Relaxed crystal structures

BaAg5In (I-4m2), relaxed in r2SCAN:
{"group": "I-4m2", "cell": {"a": 7.36, "c": 5.665}, "sites": [["Ba", "2a", 0, 0, 0], ["Ag", "2c", 0, 0.5, 0.25], ["Ag", "8g", 0.3094, 0.3094, 0], ["In", "2d", 0, 0.5, 0.75]]}

Ag2In3 (P-3m1), relaxed in r2SCAN:
{"group": "P-3m1", "cell": {"a": 4.705, "c": 5.969}, "sites": [["Ag", "2d", "1/3", "2/3", 0.166], ["In", "1a", 0, 0, 0], ["In", "2d", "1/3", "2/3", 0.6473]]}

Ag7In6 (R-3m), relaxed in r2SCAN:
{"group": "R-3m", "cell": {"a": 5.692, "c": 28.736}, "sites": [["Ag", "3a", 0, 0, 0], ["Ag", "18h", 0.1666, 0.8334, 0.7472], ["In", "6c", 0, 0, 0.1675], ["In", "6c", 0, 0, 0.3425], ["In", "6c", 0, 0, 0.449]]}

AgIn2 (Fm-3m), relaxed in r2SCAN:
{"group": "Fm-3m", "cell": {"a": 6.616}, "sites": [["Ag", "4a", 0, 0, 0], ["In", "8c", 0.25, 0.25, 0.25]]}
